Relaxed point defects in LiCuHgSiS4 (I-4)

Each is one defect in a periodic cell, named by the atoms that it adds and removes. Nearby atoms may have rearranged, and its site needn't be the most stable one. Unless it was free, the lattice is the bulk crystal's, which may come from another functional.

Ni in place of one Cu atom (Cu5Hg6Li6NiS24Si6, charge +1, atomic moments summing to 1.8 μB), loosely relaxed in r2SCAN:
48
Lattice="2.7473 -8.242 -5.2609 2.7473 8.242 -5.2609 8.242 -2.7473 5.2609" pbc="T T T"
Hg 5.459 -2.812 -7.912
Si 8.217 0.027 -7.884
S 3.963 -4.373 -6.559
S 6.936 -1.126 -6.551
S 4.006 1.089 -6.576
Cu 5.496 -5.488 -5.265
Li 2.754 2.733 -5.26
Cu 5.484 5.505 -5.259
Li 8.241 -2.725 -5.245
Ni 5.531 0.093 -5.206
S 4.342 -7.008 -3.975
S 6.653 -3.982 -3.969
S 12.144 -4.008 -3.985
S 4.364 -1.505 -4.022
S 9.894 -1.526 -3.956
S 4.359 3.967 -3.97
S 6.709 1.551 -3.894
Hg 2.763 -5.466 -2.682
Si 10.985 -2.819 -2.656
Si 5.529 -2.742 -2.659
Hg 8.243 -5.536 -2.631
Hg 2.721 0.022 -2.606
Si 5.474 2.766 -2.602
Hg 8.266 5.48 -2.601
Hg 8.331 -0.065 -2.528
S 9.755 -9.381 -1.307
S 6.691 -7.094 -1.278
S 9.742 -3.904 -1.31
S 4.244 -3.828 -1.343
S 1.237 -1.605 -1.318
S 6.712 -1.595 -1.294
S 4.26 1.598 -1.292
S 9.773 1.619 -1.294
S 6.715 3.897 -1.286
Cu 8.238 -8.23 -0.029
Li 10.967 -5.512 -0.026
Li 5.492 -5.435 -0.035
Cu 8.241 -2.74 -0.016
Li 5.451 -0.022 0.037
Cu 8.232 2.735 -0.017
S 9.375 -6.736 1.293
S 7.104 -4.262 1.288
S 9.38 -1.229 1.284
S 7.091 1.214 1.282
S 3.842 -1.253 1.361
Si 8.243 -5.49 2.611
Si 8.233 -0.008 2.613
Li 8.237 -2.75 5.241

Ni in place of one Cu atom (Cu5Hg6Li6NiS24Si6, charge +3, atomic moments summing to 3.4 μB), loosely relaxed in r2SCAN:
48
Lattice="2.7473 -8.242 -5.2609 2.7473 8.242 -5.2609 8.242 -2.7473 5.2609" pbc="T T T"
Hg 5.471 -2.81 -7.909
S 3.964 -4.361 -6.552
S 4.028 1.121 -6.583
S 6.948 -1.105 -6.53
Cu 5.497 -5.471 -5.255
Li 8.279 -2.751 -5.264
Ni 5.462 0.013 -5.245
S 4.351 -7.012 -3.979
S 6.66 -3.972 -3.964
S 12.149 -4.005 -3.963
S 4.377 -1.479 -3.953
S 6.631 1.462 -3.962
S 4.352 3.98 -3.977
S 9.883 -1.511 -3.941
Hg 2.796 -5.458 -2.703
Si 5.485 -8.218 -2.625
Hg 8.232 -5.508 -2.621
Si 10.993 -2.795 -2.644
Si 5.547 -2.746 -2.627
Hg 2.675 0.051 -2.571
Si 5.457 2.733 -2.643
Hg 8.264 5.474 -2.62
Hg 8.297 -0.037 -2.537
S 9.742 -9.37 -1.329
S 6.71 -7.097 -1.288
S 9.757 -3.893 -1.302
S 4.254 -3.846 -1.332
S 1.243 -1.624 -1.315
S 6.73 -1.583 -1.278
S 4.245 1.602 -1.297
S 9.762 1.62 -1.312
S 6.728 3.845 -1.338
Cu 8.234 -8.245 -0.018
Li 5.482 -5.472 -0.019
Li 10.986 -5.492 -0.003
Cu 2.751 -2.741 -0.013
Cu 8.248 -2.747 -0.008
Li 5.454 -0.006 0.042
Li 10.99 0 -0.007
Cu 8.232 2.745 0.007
S 9.39 -6.748 1.291
S 7.115 -4.269 1.283
S 9.369 -1.215 1.281
S 7.086 1.251 1.3
S 3.851 -1.258 1.356
Si 8.247 -5.507 2.604
Si 8.234 0.012 2.614
Li 8.231 -2.749 5.241

Ni in place of one Cu atom (Cu5Hg6Li6NiS24Si6, charge -1), relaxed in r2SCAN:
48
Lattice="2.7473 -8.242 -5.2609 2.7473 8.242 -5.2609 8.242 -2.7473 5.2609" pbc="T T T"
Si 8.228 -0.007 -7.869
Hg 5.519 -2.672 -7.757
Hg 5.457 2.671 -7.788
S 3.963 -4.361 -6.577
S 6.967 -1.03 -6.492
S 3.933 1.13 -6.458
Cu 5.458 -5.478 -5.227
Li 8.193 -2.701 -5.249
Cu 10.977 -0.027 -5.241
Li 8.191 2.664 -5.21
Li 2.747 2.8 -5.21
Ni 4.988 0.137 -4.839
S 4.415 -1.813 -4.129
S 4.342 -7.025 -3.946
S 6.696 -4.054 -3.922
S 12.143 -3.947 -3.918
S 9.828 -1.52 -3.912
S 6.492 1.477 -3.944
S 4.35 4.054 -3.918
Hg 3.043 0.131 -3.01
Hg 8.269 -5.542 -2.622
Si 5.513 -2.828 -2.629
Si 10.975 -2.744 -2.584
Hg 8.245 0.122 -2.643
Si 5.474 2.798 -2.588
S 1.366 -1.497 -1.458
S 9.767 -9.377 -1.294
S 6.727 -7.117 -1.277
S 4.279 -3.943 -1.266
S 9.735 -3.893 -1.272
S 6.684 -1.592 -1.341
S 9.815 1.694 -1.265
S 6.736 3.943 -1.283
S 4.258 1.68 -1.247
Cu 2.737 -2.708 -0.052
Li 10.89 -5.578 -0.037
Cu 8.171 -2.737 -0.022
Li 0.05 -0.041 -0.044
Li 5.47 0.009 -0.02
Cu 8.257 2.801 0.015
S 9.323 -1.202 1.249
S 9.37 -6.766 1.332
S 7.085 -4.295 1.284
S 3.882 -1.225 1.314
S 7.102 1.235 1.28
Si 8.302 -5.449 2.63
Hg 5.522 -2.733 2.612
Si 8.234 -0.004 2.608

Ni in place of one Cu atom (Cu5Hg6Li6NiS24Si6, atomic moments summing to 1 μB), loosely relaxed in r2SCAN:
48
Lattice="2.7473 -8.242 -5.2609 2.7473 8.242 -5.2609 8.242 -2.7473 5.2609" pbc="T T T"
Hg 5.515 -2.771 -7.899
Si 8.23 -0.009 -7.899
Hg 5.469 2.7 -7.87
S 3.971 -4.356 -6.574
S 6.995 -1.153 -6.569
S 3.947 1.11 -6.529
Cu 5.492 -5.484 -5.272
Li 2.757 -2.737 -5.268
Li 8.246 -2.74 -5.274
Ni 5.546 0.071 -5.279
Li 8.21 2.752 -5.276
Li 2.742 2.737 -5.246
S 4.353 -7.016 -3.973
S 6.646 -3.971 -3.981
S 12.138 -3.991 -3.97
S 4.407 -1.467 -4.02
S 9.867 -1.527 -3.971
S 4.371 3.955 -3.982
S 6.646 1.478 -3.928
Si 5.507 -2.738 -2.665
Hg 8.229 -5.517 -2.632
Si 10.989 -2.776 -2.647
Hg 2.762 -0.011 -2.629
Hg 8.287 -0.027 -2.595
Si 5.497 2.738 -2.635
Hg 8.253 5.479 -2.62
S 4.249 -3.865 -1.35
S 9.756 -9.382 -1.311
S 6.707 -7.104 -1.299
S 9.743 -3.904 -1.319
S 1.232 -1.604 -1.312
S 6.717 -1.612 -1.301
S 4.263 1.608 -1.299
S 9.777 1.608 -1.295
S 6.728 3.881 -1.302
Cu 8.248 -8.228 -0.017
Cu 8.24 -2.756 -0.01
Cu 2.75 -2.747 -0.012
Li 5.478 -0.011 -0.001
Cu 8.244 2.742 -0.013
S 9.399 -6.737 1.302
S 7.1 -4.289 1.288
S 3.881 -1.244 1.309
S 9.377 -1.243 1.299
S 7.095 1.217 1.282
Si 8.251 -5.506 2.618
Si 8.237 -0.004 2.614
Li 8.236 -2.749 5.25

Ni in place of one Cu atom (Cu5Hg6Li6NiS24Si6, charge +2, atomic moments summing to 2.7 μB), loosely relaxed in r2SCAN:
48
Lattice="2.7473 -8.242 -5.2609 2.7473 8.242 -5.2609 8.242 -2.7473 5.2609" pbc="T T T"
Hg 5.496 -2.804 -7.884
Si 8.207 0.007 -7.877
S 3.969 -4.366 -6.56
S 4.001 1.127 -6.609
S 6.926 -1.093 -6.509
Cu 5.506 -5.491 -5.278
Li 8.233 -2.741 -5.27
Ni 5.462 0.105 -5.19
S 4.35 -7.018 -3.974
S 6.648 -3.985 -3.969
S 12.151 -4.015 -3.96
S 4.353 -1.516 -3.993
S 9.871 -1.526 -3.984
S 4.352 3.963 -3.969
S 6.72 1.524 -3.915
Hg 2.797 -5.445 -2.704
Si 10.989 -2.783 -2.671
Si 5.525 -2.747 -2.657
Hg 8.248 -5.519 -2.623
Hg 2.693 0.02 -2.561
Si 5.481 2.74 -2.633
Hg 8.251 5.477 -2.592
Hg 8.333 -0.08 -2.513
S 9.756 -9.382 -1.315
S 6.696 -7.093 -1.298
S 9.751 -3.881 -1.322
S 4.257 -3.843 -1.329
S 1.233 -1.623 -1.31
S 6.717 -1.596 -1.296
S 4.265 1.582 -1.306
S 9.765 1.616 -1.3
S 6.705 3.876 -1.303
Cu 8.233 -8.226 -0.036
Li 10.966 -5.501 -0.033
Li 5.502 -5.449 -0.028
Cu 2.743 -2.75 -0.009
Cu 8.248 -2.733 -0.01
Li 10.993 -0.004 -0.013
Cu 8.235 2.754 -0.009
Li 10.979 5.483 -0.01
Li 5.453 -0.023 0.052
S 9.377 -6.735 1.288
S 7.109 -4.253 1.293
S 9.393 -1.227 1.288
S 7.101 1.229 1.295
S 3.844 -1.259 1.361
Si 8.237 -5.499 2.607
Si 8.241 -0.009 2.612
